Relaxed structures from a DFT study of the (433) twin boundary in C11b WSi2

They can include metastable forms and reference structures, such as a clean host or a free molecule. Learned potentials proposed many of the starting structures, and made any amorphous part.

One form of the boundary (76 Si and 38 W atoms), relaxed in r2SCAN:
114
Lattice="8.4388 0 0 -1.7749 7.6478 0 0 0 24.192" pbc="T T T"
W 3.916 1.954 0.571
Si 3.339 4.5 0.583
Si 2.72 7.062 0.585
Si 2.1 0.168 1.227
Si 1.497 2.721 1.206
W 0.916 5.283 1.196
W 8.106 0.929 1.844
Si 7.532 3.499 1.832
Si 6.943 6.043 1.866
Si 5.721 1.717 2.504
W 5.142 4.277 2.456
Si 4.551 6.815 2.507
Si 3.298 2.491 3.049
Si 2.709 5.044 3.052
W 2.099 7.595 3.088
W 0.922 3.257 3.582
Si 1.463 0.722 3.713
Si 0.321 5.77 3.83
Si 7.628 1.592 4.383
Si 7.005 4.047 4.361
W 6.367 6.556 4.353
W 5.034 2.259 4.896
Si 4.449 4.718 4.919
Si 3.839 7.258 4.975
Si 3.261 0.35 5.543
Si 2.614 3.049 5.469
W 2.152 5.547 5.521
W 7.033 0.69 6.619
Si 6.43 3.175 6.628
Si 5.734 5.833 6.672
Si -0.863 7.531 6.939
Si 0.308 2.448 7.03
W -0.365 4.966 7.092
W 2.752 1.671 7.648
Si 2.116 4.179 7.649
Si 1.586 6.785 7.684
Si 5.164 0.893 8.258
Si 4.533 3.446 8.328
W 3.945 5.973 8.358
Si 7.572 0.102 8.983
W 6.957 2.684 9.022
Si 6.383 5.223 8.995
Si 0.331 4.454 9.535
Si 0.934 1.891 9.552
W -0.224 7.008 9.561
Si 3.336 1.134 10.179
W 2.724 3.661 10.177
Si 2.147 6.217 10.19
W 5.745 0.344 10.811
Si 5.157 2.899 10.822
Si 4.541 5.447 10.797
Si 7.558 2.13 11.461
W 6.972 4.693 11.461
Si 6.389 7.23 11.465
W 1.53 1.361 12.063
Si 0.948 3.91 12.059
Si 0.342 6.47 12.056
Si 3.944 0.586 12.681
Si 3.325 3.148 12.679
W 2.748 5.694 12.667
W 5.748 2.365 13.292
Si 5.167 4.927 13.302
Si 4.564 7.48 13.323
Si -0.868 4.149 13.928
W -1.442 6.719 13.94
Si -0.279 1.605 13.962
Si 2.113 0.833 14.603
W 1.522 3.37 14.552
Si 0.943 5.931 14.6
Si 3.954 2.604 15.148
Si 3.366 5.156 15.145
W 4.565 0.053 15.184
W 5.742 4.391 15.678
Si 5.201 6.926 15.809
Si 6.343 1.878 15.926
W 0.297 1.091 16.449
Si -0.341 3.601 16.457
Si -0.964 6.056 16.479
Si 2.215 2.93 17.015
W 1.63 5.389 16.992
Si 2.825 0.39 17.071
W 4.512 2.101 17.617
Si 4.05 4.599 17.565
Si 3.403 7.298 17.639
Si 0.233 4.473 18.724
W -0.369 6.957 18.715
Si 0.929 1.815 18.768
Si 7.527 0.117 19.035
Si 6.356 5.2 19.126
W 7.029 2.682 19.188
Si 4.548 3.469 19.745
W 3.912 5.976 19.744
Si 5.078 0.863 19.78
Si 2.131 4.202 20.424
Si 1.5 6.755 20.354
W 2.719 1.675 20.454
Si 0.281 2.425 21.091
W -0.293 4.964 21.118
Si -0.908 7.546 21.079
Si 6.333 3.194 21.631
Si 5.73 5.757 21.648
W 6.888 0.639 21.657
Si 4.517 1.431 22.286
W 3.94 3.986 22.273
Si 3.328 6.514 22.275
Si 2.123 2.201 22.893
Si 1.507 4.749 22.918
W 0.919 7.304 22.907
Si 0.275 0.418 23.561
W -0.309 2.955 23.557
Si -0.894 5.518 23.557
Si 6.322 1.178 24.152
Si 5.716 3.738 24.155
W 5.134 6.287 24.159

One form of the boundary (152 Si and 76 W atoms), relaxed in r2SCAN:
228
Lattice="16.8775 0 0 -1.7749 7.6478 0 0 0 24.3585" pbc="T T T"
Si 12.991 5.467 0.548
W 5.734 0.367 0.642
W 14.182 0.374 0.552
Si 5.147 2.919 0.646
Si 13.595 2.914 0.557
Si 4.535 5.466 0.664
Si 11.774 1.15 1.181
W 11.167 3.683 1.155
Si 10.583 6.241 1.157
Si 3.321 1.149 1.285
W 2.71 3.679 1.288
Si 2.135 6.234 1.278
Si 9.383 1.929 1.841
W 8.207 7.028 1.803
Si 0.912 1.9 1.895
Si 0.304 4.46 1.921
Si 8.798 4.484 1.868
W -0.237 7.017 1.903
Si 7.568 0.131 2.423
Si 15.988 0.114 2.441
W 6.959 2.714 2.409
W 15.381 2.676 2.407
Si 6.395 5.245 2.439
Si 14.804 5.23 2.432
W 12.392 5.983 2.916
Si 12.947 3.469 3.035
Si 13.577 0.893 3.117
Si 4.531 3.457 3.149
W 3.953 5.984 3.109
Si 5.158 0.913 3.21
W 11.175 1.734 3.696
Si 10.659 4.254 3.748
Si 10.084 6.843 3.686
W 2.727 1.668 3.807
Si 2.082 4.17 3.81
Si 1.565 6.783 3.776
Si 8.782 2.505 4.343
W 8.142 5.042 4.344
Si 7.583 7.596 4.327
W -0.429 4.928 4.386
Si 0.238 2.409 4.451
Si -0.934 7.494 4.501
W 15.359 0.615 4.844
W 7.055 0.726 4.802
Si 14.751 3.127 4.807
Si 6.5 3.207 4.824
Si 14.025 5.744 4.79
Si 5.781 5.908 4.772
Si 3.25 0.349 5.908
W 2.145 5.545 5.928
Si 2.615 3.052 5.976
W 9.38 7.305 6.018
Si 10.897 2.297 6.139
Si 10.28 4.932 6.093
Si 11.857 7.218 6.323
W 5.061 2.271 6.544
Si 4.463 4.73 6.521
Si 3.873 7.247 6.46
W 13.406 2.176 6.604
Si 12.824 4.61 6.59
Si 16.01 1.514 7.088
Si 7.645 1.594 7.071
Si 7.027 4.035 7.142
Si 15.381 3.996 7.097
W 6.419 6.508 7.12
W 14.743 6.511 7.118
Si 0.273 5.75 7.598
Si 1.424 0.689 7.734
W 0.886 3.231 7.842
Si 9.971 0.77 7.873
Si 8.752 5.735 7.858
W 9.382 3.271 7.971
W 2.095 7.583 8.347
Si 3.291 2.477 8.383
Si 2.695 5.029 8.39
Si 11.758 2.472 8.531
Si 11.187 5.037 8.555
W 10.59 7.582 8.587
Si 5.722 1.698 8.941
Si 4.559 6.8 8.933
Si 14.173 1.678 8.994
W 5.143 4.26 9.002
W 13.569 4.251 9.046
Si 12.981 6.794 8.978
W 8.123 0.916 9.628
W 16.553 0.915 9.646
Si 15.965 3.479 9.647
Si 6.939 6.032 9.635
Si 15.371 6.028 9.618
Si 7.526 3.472 9.677
Si 2.095 0.149 10.224
Si 1.489 2.707 10.237
W 0.908 5.262 10.247
Si 10.549 0.157 10.337
W 9.356 5.262 10.344
Si 9.949 2.71 10.354
W 3.913 1.934 10.864
Si 3.334 4.483 10.866
Si 2.717 7.042 10.859
W 12.366 1.938 10.987
Si 11.794 4.479 10.966
Si 11.19 7.035 10.969
Si 6.32 1.161 11.494
Si 5.714 3.718 11.502
W 5.138 6.271 11.494
Si 14.776 1.155 11.562
Si 14.166 3.717 11.564
W 13.587 6.26 11.567
Si 0.282 0.4 12.126
Si 8.711 0.399 12.132
W -0.306 2.942 12.123
W 8.129 2.936 12.143
Si -0.886 5.499 12.128
Si 7.545 5.498 12.147
Si 2.112 2.18 12.727
Si 1.507 4.734 12.736
W 0.92 7.274 12.731
Si 10.567 2.181 12.844
Si 9.956 4.729 12.826
W 9.368 7.281 12.822
Si 4.519 1.407 13.336
W 3.936 3.965 13.334
Si 3.328 6.498 13.361
Si 12.967 1.413 13.457
W 12.392 3.968 13.468
Si 11.782 6.499 13.464
W 6.895 0.62 13.982
Si 6.304 3.164 14.048
Si 5.719 5.718 14.021
W 15.34 0.631 14.082
Si 14.798 3.187 14.1
Si 14.191 5.748 14.075
Si 0.298 2.418 14.611
Si 8.707 2.403 14.618
W 8.144 4.934 14.588
W -0.278 4.971 14.587
Si -0.886 7.534 14.621
Si 7.535 7.517 14.602
W 2.711 1.665 15.096
Si 2.156 4.179 15.214
W 11.149 1.664 15.288
Si 10.571 4.191 15.328
Si 1.525 6.755 15.296
Si 9.945 6.735 15.39
Si 5.019 0.805 15.865
Si 4.444 3.394 15.927
W 3.928 5.914 15.875
Si 13.537 0.865 15.955
Si 13.02 3.478 15.989
W 12.375 5.98 15.986
Si 7.519 0.052 16.506
W 6.961 2.605 16.523
Si 6.32 5.143 16.522
W 15.532 2.72 16.565
Si 14.865 5.239 16.631
Si 16.037 0.154 16.68
Si 9.321 1.74 16.952
Si 1.077 1.904 16.969
Si 8.603 4.441 17.003
Si 0.352 4.52 16.986
W 8.047 6.922 16.982
W -0.256 7.033 17.024
W 12.958 2.103 18.107
Si 11.852 7.299 18.087
W 5.723 0.343 18.197
Si 12.487 4.596 18.156
Si 4.822 2.716 18.272
Si 4.206 5.351 18.318
Si 3.245 0.43 18.503
Si 11.23 0.401 18.64
Si 10.639 2.918 18.701
W 10.042 5.377 18.723
Si 2.279 3.038 18.769
W 1.696 5.472 18.784
Si 7.458 6.054 19.25
W 0.36 1.136 19.297
W 8.684 1.14 19.299
Si 8.076 3.613 19.321
Si -0.278 3.652 19.276
Si -0.907 6.133 19.268
Si 14.83 1.898 19.777
Si 13.679 6.959 19.913
Si 6.351 1.913 20.037
W 14.217 4.416 20.021
W 5.721 4.376 20.15
Si 5.132 6.877 20.052
W 13.007 0.065 20.526
Si 12.408 2.619 20.569
Si 11.812 5.171 20.562
Si 3.916 2.611 20.734
Si 3.345 5.176 20.71
W 4.513 0.066 20.767
Si 10.544 0.848 21.112
Si 9.381 5.95 21.12
Si 2.121 0.853 21.157
W 1.534 3.397 21.226
W 9.959 3.388 21.181
Si 0.93 5.97 21.173
Si -0.268 1.62 21.798
Si 8.163 1.616 21.814
Si -0.863 4.169 21.826
W -1.45 6.733 21.825
W 6.979 6.732 21.808
Si 7.577 4.176 21.857
W 14.195 2.386 22.426
Si 13.613 4.941 22.416
Si 13.008 7.499 22.403
W 5.747 2.386 22.523
Si 5.153 4.938 22.533
Si 4.554 7.491 22.516
Si 12.386 0.606 23.039
Si 11.769 3.165 23.045
W 11.19 5.713 23.043
Si 3.912 0.612 23.148
Si 3.309 3.169 23.145
W 2.736 5.71 23.166
W 1.516 1.387 23.746
W 9.964 1.377 23.673
Si 0.937 3.931 23.744
Si 9.388 3.93 23.682
Si 0.326 6.493 23.741
Si 8.783 6.486 23.673
Si 7.557 2.15 24.326
Si 15.988 2.149 24.307
W 6.974 4.712 24.322
W 15.408 4.706 24.302
Si 6.392 7.249 24.312
Si 14.821 7.247 24.305

One form of the boundary (76 Si and 38 W atoms), relaxed in r2SCAN:
114
Lattice="8.4388 0 0 -1.7749 7.6478 0 0 0 24.2236" pbc="T T T"
Si 4.813 0.515 0.59
W 4.235 3.056 0.58
Si 3.662 5.603 0.584
Si 2.423 1.28 1.229
Si 1.806 3.83 1.239
W 1.237 6.373 1.228
W 0.022 2.047 1.821
Si -0.566 4.594 1.867
Si -1.16 7.133 1.859
Si 6.66 0.265 2.409
Si 6.065 2.837 2.413
W 5.453 5.37 2.416
W 4.212 1.066 3.084
Si 3.611 3.599 3.053
Si 3.001 6.16 3.09
W 1.223 4.363 3.738
Si 1.801 1.813 3.779
Si 0.663 6.918 3.841
W 8.421 0.055 4.258
Si -0.527 2.588 4.388
Si -1.088 5.159 4.467
Si 6.022 0.83 4.736
Si 4.771 5.815 4.75
W 5.443 3.334 4.805
Si 3.59 1.597 5.641
Si 3.031 4.138 5.657
W 2.514 6.652 5.683
Si 0.221 1.336 6.59
Si 6.153 2.064 6.733
Si -1.021 6.561 6.653
W 4.966 7.273 6.727
Si 5.521 4.841 6.778
W -0.587 3.914 6.939
Si 1.167 5.65 7.615
W 2.436 0.588 7.727
Si 1.821 3.092 7.666
W 3.599 4.886 8.313
Si 3.01 7.432 8.33
Si 4.199 2.363 8.381
W 6.605 1.589 9.034
Si 6.081 4.115 9.01
Si 5.501 6.691 9.05
Si 0.626 0.787 9.524
Si 0.015 3.346 9.511
W -0.56 5.877 9.616
Si 2.996 0.026 10.184
W 2.411 2.587 10.191
Si 1.823 5.13 10.179
Si 4.831 1.797 10.836
Si 4.223 4.358 10.826
W 3.647 6.894 10.835
Si 7.232 1.028 11.488
W 6.647 3.573 11.465
Si 6.066 6.126 11.485
Si 0.618 2.811 12.048
Si 0.017 5.365 12.038
W 1.201 0.266 12.063
Si 3.002 2.045 12.695
W 2.429 4.592 12.692
Si 1.85 7.132 12.702
W 5.427 1.275 13.34
Si 4.241 6.367 13.34
Si 4.858 3.818 13.35
W 6.642 5.601 13.933
Si 7.824 0.514 13.971
Si 7.229 3.054 13.979
W 1.211 2.278 14.528
Si 0.599 4.811 14.525
Si 0.004 7.383 14.521
Si 3.663 1.488 15.201
Si 3.053 4.049 15.164
W 2.452 6.582 15.196
W 5.441 3.285 15.85
Si 4.862 5.835 15.891
Si 6.001 0.729 15.953
W -1.757 7.592 16.37
Si 7.191 5.06 16.5
Si 7.752 2.489 16.579
Si 0.642 6.818 16.848
Si 1.893 1.833 16.862
W 1.22 4.314 16.917
W 4.15 0.995 17.795
Si 3.633 3.509 17.769
Si 3.074 6.051 17.752
Si 6.443 6.312 18.702
W 1.698 0.375 18.839
Si 7.685 1.087 18.765
Si 0.511 5.583 18.844
Si 1.143 2.806 18.89
W 7.251 3.734 19.051
Si 5.497 1.997 19.727
Si 4.843 4.556 19.778
W 4.228 7.06 19.839
Si 3.654 0.216 20.442
W 3.064 2.762 20.425
Si 2.465 5.285 20.493
Si 0.582 3.533 21.122
W 0.059 6.059 21.145
Si 1.163 0.957 21.162
Si 6.649 4.302 21.623
Si 6.038 6.86 21.635
W 7.223 1.771 21.727
Si 4.841 2.518 22.291
W 4.253 5.061 22.303
Si 3.668 7.621 22.296
W 3.017 0.754 22.947
Si 2.441 3.29 22.938
Si 1.833 5.851 22.948
Si 0.598 1.522 23.597
W 0.016 4.075 23.577
Si -0.568 6.62 23.6
Si 6.647 2.282 24.15
Si 6.046 4.837 24.159
W 5.462 7.382 24.175

One form of the boundary (76 Si and 38 W atoms), relaxed in r2SCAN:
114
Lattice="8.4388 0 0 -1.7749 7.6478 0 0 0 24.4724" pbc="T T T"
W 5.294 2.258 0.404
Si 4.709 4.8 0.43
Si 4.104 7.353 0.413
Si 3.478 0.485 1.026
Si 2.884 3.032 1.048
W 2.281 5.581 1.012
W 1.076 1.237 1.64
Si 0.485 3.803 1.678
Si -0.106 6.349 1.712
Si 7.113 2.03 2.231
W 6.528 4.582 2.228
Si 5.925 7.096 2.237
W 5.285 0.254 2.852
Si 4.077 5.336 2.934
Si 4.651 2.793 3.004
Si 2.875 1.057 3.538
W 2.237 3.545 3.477
Si 1.806 6.173 3.509
Si 0.443 1.768 4.146
W -0.771 6.854 4.2
Si -0.183 4.258 4.266
Si 7.081 0.044 4.579
W 6.527 2.536 4.625
Si 5.811 4.97 4.626
W 1.428 5.425 5.826
Si 2.809 0.311 5.881
Si 2.389 2.957 5.931
Si 4.05 5.461 6.264
W 5.384 0.284 6.358
Si 4.824 2.801 6.392
W 6.806 4.656 6.938
Si 6.233 7.21 6.894
Si 7.395 2.091 6.965
Si 0.738 3.827 7.625
Si 0.185 6.504 7.7
W 1.342 1.362 7.763
Si 3.754 0.59 8.332
Si 3.18 3.14 8.352
W 2.586 5.7 8.407
Si 4.994 4.924 8.801
Si 4.391 7.451 8.825
W 5.582 2.367 8.861
Si 7.959 1.584 9.518
Si 7.374 4.152 9.492
W 6.802 6.69 9.49
W 1.346 3.374 10.139
Si 1.944 0.83 10.164
Si 0.777 5.922 10.161
W 4.37 0.06 10.789
Si 3.785 2.6 10.784
Si 3.188 5.149 10.787
Si 6.168 1.838 11.397
W 5.589 4.381 11.382
Si 5.005 6.926 11.383
W 0.139 1.064 11.994
Si -0.443 3.612 12.003
Si -1.055 6.167 11.991
Si 2.559 0.295 12.65
W 1.37 5.389 12.64
Si 1.955 2.848 12.666
W 4.383 2.067 13.249
Si 3.78 4.616 13.284
Si 3.186 7.163 13.262
Si 6.77 1.299 13.948
Si 6.179 3.844 13.914
W 5.588 6.411 13.876
Si 0.739 0.552 14.474
W 0.136 3.066 14.464
Si -0.449 5.618 14.467
W 1.379 7.394 15.089
Si 2.587 2.312 15.17
Si 2.012 4.855 15.24
Si 4.858 1.474 15.745
W 4.427 4.103 15.713
Si 3.789 6.591 15.774
W 7.435 0.794 16.437
Si 6.221 5.88 16.382
Si 6.847 3.39 16.502
Si -0.417 7.604 16.816
Si 0.853 2.678 16.862
W 0.137 5.112 16.861
W 5.236 2.223 18.062
Si 3.855 7.336 18.117
Si 4.275 4.691 18.168
Si 2.614 2.186 18.5
Si 1.84 4.847 18.628
W 1.28 7.364 18.594
Si 0.431 0.438 19.13
W -0.142 2.991 19.174
Si -0.731 5.557 19.202
Si 6.479 1.143 19.937
Si 5.925 3.821 19.861
W 5.322 6.285 19.999
W 4.078 1.948 20.643
Si 3.484 4.507 20.588
Si 2.91 7.058 20.568
Si 1.67 2.724 21.037
Si 2.273 0.197 21.061
W 1.082 5.281 21.098
W -0.138 0.958 21.726
Si -0.71 3.496 21.729
Si -1.295 6.064 21.754
Si 5.887 1.726 22.397
W 5.318 4.273 22.376
Si 4.72 6.818 22.401
Si 3.476 2.499 23.023
Si 2.879 5.048 23.02
W 2.294 7.588 23.025
Si 1.659 0.722 23.619
W 1.075 3.267 23.619
Si 0.496 5.81 23.634
Si 7.719 1.481 24.227
Si 7.107 4.035 24.239
W 6.525 6.584 24.231

The cleaved cell (76 Si and 38 W atoms), relaxed in r2SCAN:
114
Lattice="8.4388 0 0 -1.7749 7.6478 0 0 0 37.192" pbc="T T F"
Si 6.575 3.095 6.888
W 6.979 0.633 7.076
Si 5.813 5.864 7.067
Si 0.329 2.431 7.577
Si -0.814 7.522 7.594
W -0.306 4.991 7.689
Si 2.175 4.208 8.187
Si 1.513 6.764 8.153
W 2.693 1.658 8.323
Si 5.114 0.875 8.657
Si 4.521 3.433 8.69
W 3.977 5.971 8.828
Si 7.555 0.143 9.44
Si 6.365 5.206 9.444
W 6.957 2.688 9.459
Si 0.921 1.9 10.07
Si 0.329 4.446 10.054
W -0.265 6.997 10.097
Si 3.329 1.133 10.668
W 2.732 3.679 10.695
Si 2.154 6.227 10.663
W 5.733 0.353 11.294
Si 5.146 2.902 11.27
Si 4.544 5.455 11.273
Si 7.544 2.138 11.93
W 6.963 4.691 11.945
Si 6.37 7.233 11.946
Si 0.941 3.915 12.546
W 1.524 1.363 12.56
Si 0.341 6.466 12.56
Si 3.935 0.59 13.167
Si 3.323 3.146 13.171
W 2.744 5.697 13.16
W 5.741 2.365 13.773
Si 5.157 4.928 13.785
Si 4.556 7.482 13.804
Si -0.29 1.606 14.445
Si -0.875 4.148 14.41
W -1.451 6.718 14.425
W 1.514 3.37 15.04
Si 2.108 0.834 15.089
Si 0.936 5.929 15.088
Si 3.948 2.604 15.633
Si 3.362 5.156 15.629
W 4.561 0.054 15.672
W 5.735 4.389 16.165
Si 5.192 6.926 16.297
Si 6.336 1.877 16.405
W 0.287 1.09 16.936
Si -0.351 3.598 16.945
Si -0.969 6.057 16.96
Si 2.208 2.93 17.501
W 1.626 5.389 17.478
Si 2.818 0.389 17.555
W 4.505 2.099 18.1
Si 4.043 4.596 18.05
Si 3.392 7.295 18.125
Si 0.227 4.473 19.207
W -0.375 6.956 19.198
Si 0.926 1.814 19.253
Si 7.519 0.117 19.51
Si 6.349 5.2 19.603
W 7.025 2.681 19.666
Si 4.542 3.468 20.229
W 3.905 5.975 20.228
Si 5.074 0.864 20.264
Si 1.494 6.755 20.839
W 2.712 1.674 20.942
Si 2.125 4.202 20.911
Si 0.276 2.425 21.577
W -0.298 4.966 21.6
Si -0.914 7.546 21.56
W 6.882 0.638 22.137
Si 6.329 3.193 22.114
Si 5.726 5.756 22.124
Si 4.512 1.431 22.77
W 3.934 3.987 22.757
Si 3.32 6.517 22.756
Si 2.112 2.204 23.382
Si 1.499 4.75 23.406
W 0.913 7.301 23.398
Si 0.274 0.418 24.037
W -0.312 2.959 24.036
Si -0.898 5.518 24.039
Si 6.318 1.183 24.628
Si 5.723 3.741 24.637
W 5.131 6.287 24.633
W 3.905 1.964 25.243
Si 3.316 4.504 25.249
Si 2.711 7.064 25.262
Si 2.092 0.178 25.923
Si 1.491 2.728 25.915
W 0.905 5.278 25.896
W 8.113 0.953 26.496
Si 7.539 3.5 26.534
Si 6.938 6.054 26.53
Si 5.711 1.72 27.134
W 5.119 4.272 27.095
Si 4.529 6.824 27.124
Si 3.313 2.48 27.747
W 2.128 7.608 27.731
Si 2.725 5.064 27.755
W 0.923 3.244 28.362
Si 1.465 0.708 28.496
Si 0.285 5.795 28.541
W 6.303 6.581 28.871
Si 7.558 1.483 29.005
Si 6.898 4.037 29.039
W 5.079 2.265 29.503
Si 4.572 4.796 29.599
Si 3.937 7.354 29.614
Si 2.758 3.139 30.125
W 2.15 5.555 30.119
Si 3.521 0.369 30.304
